Relaxed surfaces of Ni2AlSi3 (Pn-3m)

Miller indices refer to the conventional cell with roughly a = 5.4 Å. A slab's termination, or an adsorbate's site, needn't be the most stable one. Unless it was free, the lattice is the bulk crystal's, which may come from another functional.

A (111) slab with H added as an adsorbate (6 Al, 1 H, 12 Ni and 18 Si atoms), relaxed in r2SCAN with the first 20 atoms held:
37
Lattice="7.6602 0 0 3.8301 6.6339 0 0 0 21.7981" pbc="T T F"
Al 3.83 2.211 5.67
Si 7.66 2.202 5.84
Si 5.737 5.533 5.84
Si 9.583 5.533 5.84
Ni 0 0 6.438
Ni 3.83 0.008 6.523
Ni 1.922 3.313 6.523
Ni 5.738 3.313 6.523
Si 1.912 1.104 7.275
Si 5.748 1.104 7.275
Si 3.83 4.426 7.275
Al 7.66 4.423 7.291
Al 0 0 8.805
Si 3.83 0.003 8.843
Si 1.918 3.315 8.843
Si 5.743 3.315 8.843
Ni 1.915 1.106 9.649
Ni 5.745 1.106 9.649
Ni 3.83 4.423 9.649
Ni 7.66 4.423 9.649
Si 7.658 2.216 10.423
Si 5.749 5.524 10.423
Al 3.832 2.212 10.477
Si 9.582 5.532 10.469
Si 1.911 1.103 11.984
Si 5.739 1.104 12.008
Si 3.825 4.418 12.008
Al 7.677 4.432 12.002
Ni 7.651 2.199 12.735
Ni 5.73 5.526 12.735
Ni 3.825 2.208 12.865
Ni 9.581 5.532 12.89
Si 3.759 0.011 13.404
Si 1.888 3.25 13.404
Si 5.747 3.318 13.405
Al 0.045 0.026 13.561
H 10.157 5.864 14.332

A (111) slab with H added as an adsorbate (6 Al, 1 H, 12 Ni and 18 Si atoms), relaxed in r2SCAN with the first 20 atoms held:
37
Lattice="7.6602 0 0 3.8301 6.6339 0 0 0 21.7981" pbc="T T F"
Al 3.83 2.211 5.67
Si 7.66 2.202 5.84
Si 5.737 5.533 5.84
Si 9.583 5.533 5.84
Ni 0 0 6.438
Ni 3.83 0.008 6.523
Ni 1.922 3.313 6.523
Ni 5.738 3.313 6.523
Si 1.912 1.104 7.275
Si 5.748 1.104 7.275
Si 3.83 4.426 7.275
Al 7.66 4.423 7.291
Al 0 0 8.805
Si 3.83 0.003 8.843
Si 1.918 3.315 8.843
Si 5.743 3.315 8.843
Ni 1.915 1.106 9.649
Ni 5.745 1.106 9.649
Ni 3.83 4.423 9.649
Ni 7.66 4.423 9.649
Si 7.656 2.2 10.426
Si 9.583 5.537 10.426
Al 3.831 2.211 10.463
Si 5.735 5.534 10.458
Si 1.926 1.116 12.041
Si 5.75 1.103 11.985
Si 3.826 4.408 12.041
Al 7.669 4.418 12.033
Ni 7.651 2.188 12.714
Ni 9.591 5.548 12.715
Ni 3.85 2.2 12.806
Ni 5.739 5.532 12.771
Si 3.847 0.006 13.445
Si 5.749 3.299 13.445
Si 9.571 3.32 13.478
Al 7.654 0.004 13.589
H 2.01 3.26 14.967

A (111) slab with H added as an adsorbate (6 Al, 1 H, 12 Ni and 18 Si atoms), relaxed in r2SCAN with the first 20 atoms held:
37
Lattice="7.6602 0 0 3.8301 6.6339 0 0 0 21.7981" pbc="T T F"
Al 3.83 2.211 5.67
Si 7.66 2.202 5.84
Si 5.737 5.533 5.84
Si 9.583 5.533 5.84
Ni 0 0 6.438
Ni 3.83 0.008 6.523
Ni 1.922 3.313 6.523
Ni 5.738 3.313 6.523
Si 1.912 1.104 7.275
Si 5.748 1.104 7.275
Si 3.83 4.426 7.275
Al 7.66 4.423 7.291
Al 0 0 8.805
Si 3.83 0.003 8.843
Si 1.918 3.315 8.843
Si 5.743 3.315 8.843
Ni 1.915 1.106 9.649
Ni 5.745 1.106 9.649
Ni 3.83 4.423 9.649
Ni 7.66 4.423 9.649
Si 7.66 2.207 10.426
Si 5.741 5.531 10.437
Si 9.579 5.53 10.426
Al 3.829 2.212 10.49
Si 1.913 1.1 12.007
Si 5.748 1.104 12.021
Si 3.834 4.427 12.007
Al 7.649 4.429 11.966
Ni 7.672 2.206 12.751
Ni 5.745 5.528 12.778
Ni 9.586 5.52 12.751
Ni 3.843 2.204 12.919
Si 5.795 3.321 13.405
Si 9.531 3.342 13.395
Si 7.681 6.588 13.405
Al 7.656 0.003 13.563
H 3.064 2.654 14.292

A (111) slab with N added as an adsorbate (6 Al, 1 N, 12 Ni and 18 Si atoms), relaxed in r2SCAN with the first 20 atoms held:
37
Lattice="7.6602 0 0 3.8301 6.6339 0 0 0 21.7981" pbc="T T F"
Al 3.83 2.211 5.67
Si 7.66 2.202 5.84
Si 5.737 5.533 5.84
Si 9.583 5.533 5.84
Ni 0 0 6.438
Ni 3.83 0.008 6.523
Ni 1.922 3.313 6.523
Ni 5.738 3.313 6.523
Si 1.912 1.104 7.275
Si 5.748 1.104 7.275
Si 3.83 4.426 7.275
Al 7.66 4.423 7.291
Al 0 0 8.805
Si 3.83 0.003 8.843
Si 1.918 3.315 8.843
Si 5.743 3.315 8.843
Ni 1.915 1.106 9.649
Ni 5.745 1.106 9.649
Ni 3.83 4.423 9.649
Ni 7.66 4.423 9.649
Si 7.681 2.218 10.439
Al 3.824 2.216 10.5
Si 5.726 5.528 10.522
Si 9.582 5.522 10.465
Si 5.769 1.123 11.935
Si 1.954 1.062 12.037
Si 3.842 4.437 11.985
Al 7.622 4.451 12.059
Ni 7.776 2.207 12.694
Ni 9.624 5.576 12.8
Ni 3.897 2.214 12.868
Ni 5.673 5.528 12.93
Si 2.03 3.347 13.389
Si 3.854 0.03 13.505
Si 5.854 3.088 13.756
Al 7.33 0.298 14.062
N 6.948 2.044 14.563

A (111) slab with N added as an adsorbate (6 Al, 1 N, 12 Ni and 18 Si atoms), relaxed in r2SCAN with the first 20 atoms held:
37
Lattice="7.6602 0 0 3.8301 6.6339 0 0 0 21.7981" pbc="T T F"
Al 3.83 2.211 5.67
Si 7.66 2.202 5.84
Si 5.737 5.533 5.84
Si 9.583 5.533 5.84
Ni 0 0 6.438
Ni 3.83 0.008 6.523
Ni 1.922 3.313 6.523
Ni 5.738 3.313 6.523
Si 1.912 1.104 7.275
Si 5.748 1.104 7.275
Si 3.83 4.426 7.275
Al 7.66 4.423 7.291
Al 0 0 8.805
Si 3.83 0.003 8.843
Si 1.918 3.315 8.843
Si 5.743 3.315 8.843
Ni 1.915 1.106 9.649
Ni 5.745 1.106 9.649
Ni 3.83 4.423 9.649
Ni 7.66 4.423 9.649
Si 7.668 2.208 10.424
Si 5.734 5.546 10.438
Si 9.607 5.521 10.432
Al 3.836 2.221 10.499
Si 5.761 1.05 11.943
Si 1.902 1.098 12.025
Si 3.831 4.438 12.008
Al 7.678 4.455 11.996
Ni 9.575 5.52 12.75
Ni 7.708 2.218 12.753
Ni 5.737 5.581 12.767
Ni 3.844 2.195 12.871
Si 3.876 0.029 13.423
Si 1.994 3.334 13.414
N 6.541 3.894 13.365
Al 7.624 0.044 13.634
Si 5.75 2.574 14.008

A (111) slab with N added as an adsorbate (6 Al, 1 N, 12 Ni and 18 Si atoms), relaxed in r2SCAN with the first 20 atoms held:
37
Lattice="7.6602 0 0 3.8301 6.6339 0 0 0 21.7981" pbc="T T F"
Al 3.83 2.211 5.67
Si 7.66 2.202 5.84
Si 5.737 5.533 5.84
Si 9.583 5.533 5.84
Ni 0 0 6.438
Ni 3.83 0.008 6.523
Ni 1.922 3.313 6.523
Ni 5.738 3.313 6.523
Si 1.912 1.104 7.275
Si 5.748 1.104 7.275
Si 3.83 4.426 7.275
Al 7.66 4.423 7.291
Al 0 0 8.805
Si 3.83 0.003 8.843
Si 1.918 3.315 8.843
Si 5.743 3.315 8.843
Ni 1.915 1.106 9.649
Ni 5.745 1.106 9.649
Ni 3.83 4.423 9.649
Ni 7.66 4.423 9.649
Si 9.565 5.522 10.255
Si 7.686 2.185 10.522
Si 5.735 5.564 10.522
Al 3.814 2.202 10.585
Si 1.899 1.096 12.019
Si 5.741 1.158 12.025
Si 3.874 4.393 12.025
Al 7.597 4.386 12.008
Ni 9.603 5.544 12.382
Ni 7.666 2.178 12.932
Ni 5.719 5.55 12.932
Ni 3.802 2.195 13.04
Si 5.725 3.305 13.602
Si 9.542 3.68 13.703
Si 7.958 6.424 13.703
Al 11.167 6.447 13.873
N 9.463 5.463 14.381

A (111) slab (6 Al, 12 Ni and 18 Si atoms), relaxed in r2SCAN with the first 20 atoms held:
36
Lattice="7.6602 0 0 3.8301 6.6339 0 0 0 21.7981" pbc="T T F"
Al 3.83 2.211 5.67
Si 7.66 2.202 5.84
Si 5.737 5.533 5.84
Si 9.583 5.533 5.84
Ni 0 0 6.438
Ni 3.83 0.008 6.523
Ni 1.922 3.313 6.523
Ni 5.738 3.313 6.523
Si 1.912 1.104 7.275
Si 5.748 1.104 7.275
Si 3.83 4.426 7.275
Al 7.66 4.423 7.291
Al 0 0 8.805
Si 3.83 0.003 8.843
Si 1.918 3.315 8.843
Si 5.743 3.315 8.843
Ni 1.915 1.106 9.649
Ni 5.745 1.106 9.649
Ni 3.83 4.423 9.649
Ni 7.66 4.423 9.649
Al 3.83 2.211 10.494
Si 7.66 2.209 10.458
Si 5.743 5.529 10.457
Si 9.577 5.529 10.458
Si 1.916 1.108 12.021
Si 5.741 1.108 12.021
Si 3.829 4.421 12.021
Al 7.658 4.424 12.004
Ni 7.658 2.205 12.776
Ni 5.738 5.533 12.777
Ni 9.579 5.534 12.776
Ni 3.829 2.211 12.862
Si 3.829 0.008 13.458
Si 1.92 3.314 13.457
Si 5.738 3.313 13.458
Al 7.659 0.001 13.625
